Relaxed surfaces of Zn3Ni2Ge (Fd-3m)

Miller indices refer to the conventional cell with roughly a = 10.7 Å. A slab's termination, or an adsorbate's site, needn't be the most stable one. Unless it was free, the lattice is the bulk crystal's, which may come from another functional.

A (100) slab with O added as an adsorbate (8 Ge, 16 Ni, 1 O and 24 Zn atoms), relaxed in RPBE with the first 32 atoms held:
49
Lattice="7.7933 0 0 0 7.7933 0 0 0 24.2751" pbc="T T F"
Ni 0.651 0 6.238
Ni 3.245 0 6.238
Zn 5.845 0 6.154
Ge 1.948 1.993 6.164
Ge 1.948 5.8 6.164
Zn 5.845 3.897 6.696
Ni 0.633 3.897 6.832
Ni 3.264 3.897 6.832
Zn 4.377 1.638 7.67
Zn 7.313 1.638 7.67
Zn 4.377 6.156 7.67
Zn 7.313 6.156 7.67
Zn 1.948 0 8.512
Ni 1.948 2.516 8.745
Ni 1.948 5.277 8.745
Ge 0 3.897 9.147
Ge 3.897 3.897 9.147
Ni 5.845 2.516 9.548
Ni 5.845 5.277 9.548
Zn 5.845 0 9.798
Zn 0.514 1.435 10.524
Zn 3.383 1.435 10.524
Zn 0.514 6.359 10.524
Zn 3.383 6.359 10.524
Zn 1.948 3.897 11.251
Ni 4.465 3.897 11.5
Ni 7.225 3.897 11.5
Ge 5.845 1.948 11.902
Ge 5.845 5.845 11.902
Ni 4.465 0 12.304
Ni 7.225 0 12.304
Zn 1.948 0 12.553
Zn 3.325 2.379 13.13
Zn 3.325 5.414 13.13
Zn 0.549 2.432 13.225
Zn 0.549 5.362 13.225
Zn 5.829 3.897 13.895
Ni 5.871 1.34 14.264
Ni 5.871 6.453 14.264
Ge 0.028 0 14.815
Ge 3.971 0 14.915
Ni 2.003 1.338 14.95
Ni 2.003 6.455 14.95
Zn 4.225 2.582 15.711
Zn 1.999 3.897 15.689
Zn 4.225 5.212 15.711
Zn 7.343 2.413 15.871
Zn 7.343 5.381 15.871
O 0.312 3.897 16.81

A (100) slab with O added as an adsorbate (8 Ge, 16 Ni, 1 O and 24 Zn atoms), relaxed in RPBE with the first 32 atoms held:
49
Lattice="7.7933 0 0 0 7.7933 0 0 0 24.2751" pbc="T T F"
Ni 0.651 0 6.238
Ni 3.245 0 6.238
Zn 5.845 0 6.154
Ge 1.948 1.993 6.164
Ge 1.948 5.8 6.164
Zn 5.845 3.897 6.696
Ni 0.633 3.897 6.832
Ni 3.264 3.897 6.832
Zn 4.377 1.638 7.67
Zn 7.313 1.638 7.67
Zn 4.377 6.156 7.67
Zn 7.313 6.156 7.67
Zn 1.948 0 8.512
Ni 1.948 2.516 8.745
Ni 1.948 5.277 8.745
Ge 0 3.897 9.147
Ge 3.897 3.897 9.147
Ni 5.845 2.516 9.548
Ni 5.845 5.277 9.548
Zn 5.845 0 9.798
Zn 0.514 1.435 10.524
Zn 3.383 1.435 10.524
Zn 0.514 6.359 10.524
Zn 3.383 6.359 10.524
Zn 1.948 3.897 11.251
Ni 4.465 3.897 11.5
Ni 7.225 3.897 11.5
Ge 5.845 1.948 11.902
Ge 5.845 5.845 11.902
Ni 4.465 0 12.304
Ni 7.225 0 12.304
Zn 1.948 0 12.553
Zn 0.582 5.404 13.124
Zn 3.316 5.404 13.125
Zn 0.552 2.409 13.22
Zn 3.344 2.409 13.22
Zn 5.845 3.909 13.857
Ni 5.845 1.346 14.281
Ni 5.845 6.432 14.263
Ge 0.024 7.769 14.781
Ge 3.873 7.77 14.781
Ni 1.949 1.365 15.044
Ni 1.949 6.386 14.999
Zn 1.95 3.926 15.588
Zn 4.201 5.227 15.701
Zn 7.491 5.226 15.7
Zn 4.032 2.546 16.035
Zn 7.661 2.546 16.034
O 5.846 1.979 16.221

A (100) slab with CO added as an adsorbate (1 C, 8 Ge, 16 Ni, 1 O and 24 Zn atoms), relaxed in RPBE with the first 33 atoms held:
50
Lattice="7.7933 0 0 0 7.7933 0 0 0 24.2751" pbc="T T F"
Zn 4.209 2.578 6.032
Zn 7.481 2.578 6.032
Zn 4.209 5.216 6.032
Zn 7.481 5.216 6.032
Zn 1.948 3.897 6.24
Ni 1.948 1.362 6.766
Ni 1.948 6.432 6.766
Ge 3.917 0 6.891
Ge 7.773 0 6.891
Ni 5.845 1.334 7.518
Ni 5.845 6.46 7.518
Zn 5.845 3.897 7.852
Zn 0.562 2.379 8.618
Zn 3.334 2.379 8.618
Zn 0.562 5.414 8.618
Zn 3.334 5.414 8.618
Zn 1.948 0 9.222
Ni 4.465 0 9.471
Ni 7.225 0 9.471
Ge 5.845 1.948 9.873
Ge 5.845 5.845 9.873
Ni 4.465 3.897 10.275
Ni 7.225 3.897 10.275
Zn 1.948 3.897 10.524
Zn 0.514 1.435 11.251
Zn 3.383 1.435 11.251
Zn 0.514 6.359 11.251
Zn 3.383 6.359 11.251
Zn 5.845 0 11.977
Ni 5.845 2.516 12.227
Ni 5.845 5.277 12.227
Ge 0 3.897 12.628
Ge 3.897 3.897 12.628
Ni 1.927 2.519 13.067
Ni 1.927 5.273 13.068
Zn 2.054 7.792 13.262
Zn 7.402 1.525 13.973
Zn 7.399 6.266 13.973
Zn 4.424 1.606 14.107
Zn 4.426 6.183 14.11
Zn 5.816 3.893 14.709
Ni 3.292 3.894 14.94
Ni 0.628 3.895 15.129
Ni 0.732 7.79 15.514
Ge 2.057 1.955 15.582
Ge 2.061 5.835 15.584
Ni 3.368 7.792 15.609
Zn 5.945 7.792 15.647
C 7.584 3.895 16.689
O 7.184 3.895 17.781

A (100) slab with CO added as an adsorbate (1 C, 8 Ge, 16 Ni, 1 O and 24 Zn atoms), relaxed in RPBE with the first 32 atoms held:
50
Lattice="7.7933 0 0 0 7.7933 0 0 0 24.2751" pbc="T T F"
Ni 0.651 0 6.238
Ni 3.245 0 6.238
Zn 5.845 0 6.154
Ge 1.948 1.993 6.164
Ge 1.948 5.8 6.164
Zn 5.845 3.897 6.696
Ni 0.633 3.897 6.832
Ni 3.264 3.897 6.832
Zn 4.377 1.638 7.67
Zn 7.313 1.638 7.67
Zn 4.377 6.156 7.67
Zn 7.313 6.156 7.67
Zn 1.948 0 8.512
Ni 1.948 2.516 8.745
Ni 1.948 5.277 8.745
Ge 0 3.897 9.147
Ge 3.897 3.897 9.147
Ni 5.845 2.516 9.548
Ni 5.845 5.277 9.548
Zn 5.845 0 9.798
Zn 0.514 1.435 10.524
Zn 3.383 1.435 10.524
Zn 0.514 6.359 10.524
Zn 3.383 6.359 10.524
Zn 1.948 3.897 11.251
Ni 4.465 3.897 11.5
Ni 7.225 3.897 11.5
Ge 5.845 1.948 11.902
Ge 5.845 5.845 11.902
Ni 4.465 0 12.304
Ni 7.225 0 12.304
Zn 1.948 0 12.553
Zn 0.556 5.419 13.148
Zn 3.341 5.419 13.149
Zn 0.595 2.361 13.213
Zn 3.301 2.362 13.212
Zn 5.845 3.937 13.882
Ni 5.844 6.489 14.249
Ni 5.845 1.369 14.252
Ge 3.908 0.035 14.818
Ge 7.782 0.035 14.817
Ni 1.948 6.479 14.949
Ni 1.948 1.439 15.45
Zn 1.948 4.009 15.472
Zn 4.3 2.685 15.747
Zn 7.388 2.685 15.748
Zn 4.235 5.282 15.752
Zn 7.454 5.282 15.751
C 1.947 1.38 17.235
O 1.947 1.274 18.392

A (100) slab (8 Ge, 16 Ni and 24 Zn atoms), relaxed in RPBE with the first 33 atoms held:
48
Lattice="7.7933 0 0 0 7.7933 0 0 0 24.2751" pbc="T T F"
Zn 4.209 2.578 6.032
Zn 7.481 2.578 6.032
Zn 4.209 5.216 6.032
Zn 7.481 5.216 6.032
Zn 1.948 3.897 6.24
Ni 1.948 1.362 6.766
Ni 1.948 6.432 6.766
Ge 3.917 0 6.891
Ge 7.773 0 6.891
Ni 5.845 1.334 7.518
Ni 5.845 6.46 7.518
Zn 5.845 3.897 7.852
Zn 0.562 2.379 8.618
Zn 3.334 2.379 8.618
Zn 0.562 5.414 8.618
Zn 3.334 5.414 8.618
Zn 1.948 0 9.222
Ni 4.465 0 9.471
Ni 7.225 0 9.471
Ge 5.845 1.948 9.873
Ge 5.845 5.845 9.873
Ni 4.465 3.897 10.275
Ni 7.225 3.897 10.275
Zn 1.948 3.897 10.524
Zn 0.514 1.435 11.251
Zn 3.383 1.435 11.251
Zn 0.514 6.359 11.251
Zn 3.383 6.359 11.251
Zn 5.845 0 11.977
Ni 5.845 2.516 12.227
Ni 5.845 5.277 12.227
Ge 0 3.897 12.628
Ge 3.897 3.897 12.628
Ni 1.949 2.508 13.029
Ni 1.949 5.286 13.029
Zn 1.953 0 13.259
Zn 4.375 1.633 14.095
Zn 7.322 1.631 14.092
Zn 4.375 6.161 14.096
Zn 7.321 6.162 14.092
Ni 0.636 3.897 14.944
Ni 3.268 3.896 14.945
Zn 5.849 3.897 15.066
Ni 0.656 0 15.535
Ni 3.248 0 15.537
Zn 5.849 0 15.626
Ge 1.952 1.993 15.608
Ge 1.952 5.8 15.609
